Relaxed structures from a DFT study of interstitial O in amorphous In-Zn oxide (In:Zn = 5:1)

They can include metastable forms and reference structures, such as a clean host or a free molecule. Learned potentials proposed many of the starting structures, and made any amorphous part.

A periodic cell (In60O103Zn12, charge -2), relaxed in r2SCAN:
175
Lattice="13.2382 0 0 0 13.2382 0 0 0 13.2382" pbc="T T T"
O 9.37 12.577 0.049
In 11.277 1.644 0.235
O 7.441 2.025 0.222
O 11.542 10.524 0.162
In 12.945 12.097 0.227
In 5.385 1.773 0.294
Zn 7.093 8.089 0.333
O 3.408 11.787 0.323
In 9.477 10.49 0.376
O 5.768 6.563 0.607
O 12.785 8.215 0.59
In 2.301 10.066 0.644
Zn 7.769 0.068 0.687
O 2.68 6.067 0.809
In 5.468 11.184 0.787
O 10.617 6.061 1.042
O 10.242 3.159 1.192
In 4.057 7.686 1.208
In 2.282 1.17 1.266
O 1.711 3.226 1.265
In 3.536 4.246 1.346
O 7.594 10.674 1.414
O 5.934 13.167 1.455
O 11.812 0.206 1.594
O 7.95 4.767 1.63
In 0.84 6.993 1.607
O 4.456 9.718 1.835
O 0.754 10.941 1.817
O 4.055 2.176 1.935
In 12.179 9.578 2.023
O 13.23 5.226 2.123
O 10.059 9.215 2.122
Zn 9.672 7.262 2.213
O 2.151 8.483 2.243
In 8.386 2.742 2.255
O 7.768 7.758 2.264
O 8.52 0.521 2.498
In 11.138 4.554 2.518
In 6.567 5.998 2.605
In 10.314 12.732 2.829
O 1.534 0.532 3.132
O 4.636 4.74 3.141
O 4.919 7.355 3.125
In 8.207 9.688 3.155
O 6.622 2.373 3.31
O 11.884 11.294 3.344
In 6.495 0.243 3.442
O 12.859 8.084 3.485
O 12.472 3.27 3.603
In 0.674 11.942 3.659
O 10.277 6.155 3.759
In 4.649 2.784 3.928
O 9.704 3.426 3.908
In 0.845 4.489 3.937
In 4.84 9.361 3.872
O 5.323 11.485 4.072
O 9.384 11.119 4.216
O 2.014 6.333 4.423
In 1.447 8.572 4.449
O 10.487 0.474 4.618
O 4.645 0.817 4.595
O 2.433 3.24 4.708
In 4.099 6.137 4.668
O 6.869 9.359 4.694
O 6.992 5.805 4.792
Zn 11.739 6.994 4.775
In 11.287 2.3 4.925
O 3.133 9.676 5.041
In 8.976 5.001 5.089
In 11.329 10.233 5.08
Zn 3.82 12.274 5.083
In 1.648 1.284 5.164
O 0.281 10.291 5.194
O 1.933 12.388 5.379
O 7.325 13.171 5.37
O 12.922 5.581 5.577
Zn 6.793 7.593 5.696
O 12.937 1.28 5.815
O 4.862 7.693 5.784
O 10.915 8.407 5.827
In 6.475 11.189 5.865
In 9.37 12.542 5.856
O 5.118 3.12 6.099
In 5.759 1.099 6.44
O 7.98 3.658 6.387
Zn 6.33 4.55 6.66
O 3.613 5.443 6.688
O 10.145 5.608 6.699
In 1.535 5.98 6.653
O 11.239 11.545 6.708
O 1.558 8.076 6.78
O 4.917 12.443 6.817
O 2.852 1.379 6.991
O 11.028 2.898 6.99
In 3.185 3.399 7.021
In 0.943 11.206 6.964
O 7.962 7.832 7.129
In 3.65 8.864 7.057
O 8.223 11.21 7.113
O 5.556 9.905 7.342
O 1.051 3.991 7.366
In 11.97 4.776 7.352
O 9.786 0.599 7.526
In 9.994 7.518 7.532
In 12.024 0.925 7.687
In 8.952 2.496 7.694
O 7.044 1.202 8.082
O 2.646 10.626 8.097
O 0.46 12.905 8.063
O 12 6.929 8.313
In 7.453 9.451 8.299
O 6.197 5.344 8.418
In 11.165 10.636 8.583
In 0.516 7.945 8.726
O 13.183 10.064 8.683
In 4.66 11.376 8.653
In 8.306 12.699 8.7
In 2.287 0.493 8.775
In 4.18 5.945 8.913
O 1.789 6.173 8.936
O 4.097 8.018 8.937
O 9.686 9.223 8.86
O 3.572 3.9 9.115
O 6.733 11.402 9.344
In 1.245 4.154 9.503
O 12.343 4.535 9.471
O 9.374 6.613 9.516
O 4.282 0.05 9.584
O 12.096 1.621 9.637
O 8.969 3.399 9.584
In 7.878 5.243 9.583
O 10.137 12.063 9.585
Zn 6.043 0.866 9.798
O 1.799 2.107 10.088
Zn 11.312 6.245 10.125
O 6.95 8.726 10.208
In 1.735 10.445 10.266
O 1.805 12.57 10.523
O 7.987 0.479 10.557
In 11.105 3.246 10.633
O 1.21 8.382 10.626
O 3.931 10.536 10.556
In 9.203 8.314 10.848
In 4.771 8.544 10.948
O 5.779 2.338 10.964
In 0.319 0.973 11.148
In 3.713 2.983 11.101
O 4.392 6.387 11.092
O 11.351 7.972 11.269
In 6.937 10.705 11.301
In 9.921 13.059 11.344
In 7.868 2.501 11.41
O 2.1 4.458 11.476
O 7.465 4.715 11.618
In 3.736 12.563 11.642
O 10.623 5.069 11.658
In 2.217 6.694 11.705
O 8.928 10.257 11.654
O 9.912 1.956 11.831
O 11.9 13.199 11.972
Zn 12.707 9.168 12.079
O 12.629 2.773 12.233
O 5.863 12.248 12.171
Zn 5.692 5.383 12.291
O 0.85 10.549 12.262
O 3.619 1.29 12.492
O 0.317 6.128 12.55
O 8.591 7.36 12.617
O 3.161 8.437 12.637
O 5.922 9.368 12.648
Zn 11.688 6.714 12.808
O 4.7 3.829 12.922
O 0.991 0.456 13.123
In 0.624 4.187 13.091
In 9.015 5.315 13.066

A periodic cell (In60O103Zn12, charge -2), relaxed in HSE06:
175
Lattice="13.2382 0 0 0 13.2382 0 0 0 13.2382" pbc="T T T"
In 11.247 1.652 0.229
O 7.376 1.998 0.195
O 11.546 10.545 0.187
In 12.941 12.114 0.239
Zn 7.106 8.064 0.295
O 3.431 11.698 0.26
In 5.339 1.753 0.401
In 9.483 10.527 0.369
O 5.764 6.558 0.612
O 12.767 8.214 0.624
In 2.271 10.047 0.622
Zn 7.748 0.053 0.658
O 2.71 6.075 0.808
In 5.47 11.148 0.766
O 10.616 6.042 1.041
O 10.258 3.152 1.229
O 1.674 3.285 1.215
In 4.067 7.696 1.207
In 2.162 1.242 1.336
In 3.522 4.26 1.357
O 7.615 10.713 1.412
O 5.908 13.134 1.466
O 11.765 0.202 1.569
O 7.941 4.753 1.603
In 0.863 6.971 1.559
O 4.494 9.696 1.847
O 0.758 10.963 1.816
O 3.961 2.174 1.961
In 12.184 9.591 2.044
O 10.066 9.235 2.104
Zn 9.694 7.273 2.212
O 7.789 7.783 2.221
O 2.13 8.481 2.214
In 8.386 2.748 2.253
O 13.221 5.313 2.272
O 8.529 0.525 2.461
In 11.151 4.566 2.541
In 6.598 6.029 2.583
In 10.318 12.747 2.863
O 4.92 7.34 3.121
In 8.219 9.705 3.13
O 1.448 0.555 3.166
O 6.58 2.348 3.215
O 4.601 4.719 3.162
In 6.511 0.227 3.421
O 11.902 11.312 3.367
O 12.829 8.182 3.559
O 12.456 3.304 3.667
In 0.688 11.923 3.676
O 10.293 6.161 3.756
In 4.644 2.776 3.932
O 9.678 3.44 3.918
In 4.848 9.346 3.874
In 0.82 4.529 4.026
O 5.306 11.465 4.095
O 9.405 11.124 4.203
O 2.031 6.356 4.476
In 1.443 8.564 4.461
O 10.438 0.504 4.631
O 4.679 0.817 4.578
O 2.397 3.224 4.726
O 7.067 5.86 4.691
In 4.111 6.143 4.671
O 6.885 9.37 4.661
Zn 11.727 7.009 4.8
In 11.255 2.314 4.944
O 3.138 9.625 5.033
In 8.97 5.022 5.089
In 11.366 10.226 5.088
Zn 3.828 12.295 5.092
In 1.592 1.288 5.2
O 0.304 10.319 5.23
O 7.334 13.147 5.333
O 1.94 12.402 5.372
O 12.941 5.622 5.632
Zn 6.823 7.59 5.662
O 12.89 1.275 5.834
O 4.887 7.683 5.784
O 10.918 8.43 5.861
In 6.474 11.175 5.854
In 9.377 12.52 5.862
O 5.118 3.074 6.111
In 5.79 1.066 6.406
O 7.995 3.691 6.42
O 3.64 5.419 6.685
O 10.17 5.639 6.668
In 1.572 5.994 6.684
O 11.206 11.525 6.71
Zn 6.309 4.418 6.832
O 1.573 8.083 6.81
O 4.934 12.445 6.819
O 2.806 1.381 7.004
O 11.023 2.92 6.998
In 3.172 3.387 7.001
In 0.971 11.214 6.987
O 7.97 7.854 7.116
In 3.669 8.848 7.055
O 8.204 11.22 7.109
O 1.067 3.995 7.349
O 5.556 9.911 7.337
In 11.965 4.797 7.358
O 9.791 0.597 7.526
In 9.988 7.523 7.536
In 12.019 0.929 7.7
In 8.967 2.493 7.696
O 7.067 1.195 8.031
O 2.661 10.621 8.094
O 0.469 12.916 8.057
O 12 6.935 8.342
In 7.448 9.449 8.291
O 6.202 5.329 8.498
In 11.156 10.631 8.58
In 4.671 11.373 8.648
In 0.515 7.956 8.721
O 13.171 10.071 8.692
In 8.301 12.695 8.695
In 2.288 0.496 8.793
In 4.178 5.929 8.929
O 1.786 6.165 8.919
O 4.127 7.99 8.921
O 9.691 9.217 8.867
O 3.555 3.891 9.099
O 6.741 11.396 9.345
In 1.264 4.145 9.467
O 12.357 4.508 9.458
O 9.366 6.603 9.511
O 4.286 0.039 9.572
O 8.982 3.397 9.576
In 7.894 5.224 9.633
O 10.112 12.037 9.595
Zn 6.03 0.917 9.728
O 12.057 1.587 9.652
O 1.779 2.102 10.098
Zn 11.307 6.239 10.126
O 6.945 8.731 10.188
In 1.75 10.438 10.283
O 7.99 0.515 10.515
O 3.942 10.524 10.535
O 1.817 12.562 10.528
In 11.095 3.24 10.617
O 1.278 8.374 10.583
O 5.796 2.462 10.784
In 9.208 8.292 10.841
In 4.781 8.539 10.927
In 0.317 0.958 11.148
In 3.747 2.977 11.089
O 4.393 6.389 11.096
O 11.35 7.965 11.29
In 6.953 10.683 11.29
In 9.934 13.115 11.301
In 7.827 2.492 11.411
O 2.118 4.477 11.432
O 7.483 4.691 11.643
In 3.772 12.555 11.634
O 10.643 5.055 11.654
In 2.238 6.713 11.697
O 8.913 10.186 11.684
O 9.894 1.981 11.837
O 11.905 13.207 11.977
Zn 12.63 9.21 12.135
O 12.617 2.75 12.219
O 5.893 12.212 12.174
Zn 5.69 5.357 12.312
O 0.824 10.537 12.255
O 3.69 1.284 12.443
O 0.353 6.131 12.606
O 8.578 7.304 12.569
O 3.161 8.432 12.64
O 5.928 9.347 12.626
Zn 11.697 6.711 12.822
O 4.69 3.801 12.947
In 0.65 4.161 12.962
O 1.012 0.454 13.132
In 9.031 5.3 13.066
O 9.335 12.577 13.198

A periodic cell (In60O102Zn12), relaxed in r2SCAN:
174
Lattice="13.2382 0 0 0 13.2382 0 0 0 13.2382" pbc="T T T"
In 0.588 4.271 0.015
In 5.363 1.676 0.231
O 7.424 1.93 0.188
In 11.313 1.773 0.336
O 3.281 11.827 0.345
Zn 7.013 8.337 0.403
In 12.872 12.197 0.386
In 9.3 10.267 0.479
Zn 7.744 13.171 0.539
O 5.793 6.735 0.581
O 12.519 8.392 0.574
In 2.18 10.114 0.639
In 5.335 11.227 0.773
O 2.623 6.051 0.855
O 10.431 6.087 1.018
O 11.045 11.205 0.955
O 10.137 3.281 1.179
In 3.959 7.674 1.245
In 2.249 1.242 1.326
In 3.591 4.26 1.337
In 0.67 7.103 1.515
O 7.457 10.574 1.519
O 5.92 13.13 1.477
O 1.672 3.347 1.558
O 7.802 4.641 1.647
O 11.878 0.456 1.756
O 4.413 9.706 1.809
O 4.083 2.193 1.913
O 0.669 10.969 1.877
O 13.086 5.283 1.997
In 12.068 9.675 2.15
O 8.614 0.384 2.229
O 2.055 8.519 2.168
In 8.347 2.628 2.311
Zn 9.582 7.251 2.271
O 7.703 7.789 2.275
O 10.026 9.138 2.331
In 11.07 4.599 2.59
In 6.548 6.029 2.592
In 10.399 12.644 2.79
O 1.582 0.531 3.176
O 4.667 4.738 3.158
O 4.856 7.362 3.154
In 8.186 9.671 3.288
In 6.46 0.138 3.442
O 6.661 2.241 3.423
O 12.858 8.062 3.421
O 12.435 3.241 3.492
In 0.93 4.341 3.604
O 11.938 11.37 3.563
In 0.699 11.958 3.733
O 10.221 6.147 3.791
In 4.845 9.373 3.848
In 4.67 2.778 3.927
O 9.67 3.413 3.916
O 5.273 11.479 4.098
O 2.027 6.324 4.317
In 1.469 8.563 4.348
O 9.407 11.068 4.305
O 10.311 0.532 4.543
O 4.616 0.826 4.616
O 2.418 3.27 4.706
O 7.024 5.845 4.722
In 4.123 6.12 4.718
Zn 11.761 6.963 4.711
O 6.814 9.359 4.792
In 11.291 2.265 4.866
In 8.927 4.978 5.126
O 3.151 9.571 5.057
Zn 3.791 12.309 5.101
In 1.638 1.316 5.178
O 0.318 10.187 5.245
In 11.339 10.21 5.186
O 12.856 5.481 5.443
O 1.916 12.392 5.429
O 7.298 13.111 5.363
Zn 6.815 7.539 5.72
O 12.908 1.248 5.788
O 10.949 8.343 5.801
In 9.352 12.544 5.845
O 4.901 7.613 5.904
In 6.4 11.192 5.93
O 5.061 3.138 6.137
In 5.761 1.115 6.428
O 7.931 3.665 6.444
In 1.445 5.955 6.387
O 11.239 11.61 6.733
O 3.512 5.481 6.761
O 10.131 5.519 6.757
O 4.864 12.47 6.83
Zn 6.273 4.439 6.89
O 1.619 7.951 6.927
O 2.719 1.462 7.02
O 11.025 2.84 6.981
In 0.954 11.179 6.969
In 3.136 3.45 7.087
In 3.683 8.826 7.107
O 8.014 7.757 7.151
O 8.177 11.222 7.178
In 12.001 4.719 7.323
O 1.001 4.179 7.481
In 10.082 7.453 7.501
O 5.587 9.937 7.486
O 9.764 0.558 7.569
In 11.982 0.92 7.678
In 8.945 2.487 7.715
O 7.014 1.259 8.07
O 2.634 10.586 8.078
O 0.383 12.873 8.072
In 7.57 9.439 8.205
O 12.089 6.84 8.302
O 6.165 5.351 8.56
In 11.218 10.736 8.605
O 9.887 9.181 8.745
O 13.194 10.071 8.695
In 4.536 11.44 8.677
In 8.262 12.735 8.694
In 2.137 0.571 8.795
In 0.574 7.891 8.787
In 4.138 5.989 9.036
O 4.148 8.077 9.043
O 3.522 3.927 9.193
O 12.285 4.466 9.501
O 1.853 6.231 9.518
O 6.465 11.912 9.473
O 4.056 0.127 9.585
O 8.967 3.414 9.61
In 1.201 4.207 9.629
In 7.909 5.253 9.634
O 9.375 6.647 9.568
O 11.861 1.449 9.735
Zn 5.948 0.742 9.791
O 9.922 11.8 9.762
O 1.63 2.157 10.099
Zn 11.321 6.187 10.099
O 7.47 9.301 10.243
In 1.55 10.579 10.259
O 8.099 0.63 10.471
O 3.726 10.651 10.603
O 1.612 12.654 10.584
In 11.044 3.231 10.66
In 9.363 8.438 10.71
O 1.147 8.53 10.68
O 5.715 2.235 10.978
In 3.686 3.001 11.143
In 4.502 8.696 11.079
In 0.219 1.021 11.232
O 4.405 6.462 11.187
O 11.384 7.938 11.205
In 6.949 11.067 11.328
In 9.934 13.204 11.268
In 7.78 2.508 11.384
O 2.054 4.379 11.672
O 7.508 4.769 11.697
O 10.585 5.076 11.696
In 2.195 6.622 11.685
In 3.561 12.651 11.658
O 9.862 2.038 11.976
Zn 12.914 8.948 11.97
O 11.775 0.005 12.145
O 5.668 12.474 12.212
O 12.608 2.868 12.3
Zn 5.706 5.45 12.348
O 0.614 10.635 12.346
O 3.486 1.365 12.544
O 5.871 9.568 12.495
O 8.6 11.909 12.486
O 0.27 6.253 12.629
O 3.028 8.451 12.678
O 8.787 8.544 12.713
Zn 11.535 6.728 12.813
O 4.753 3.848 12.919
O 0.91 0.556 13.201
In 9.104 4.827 13.213
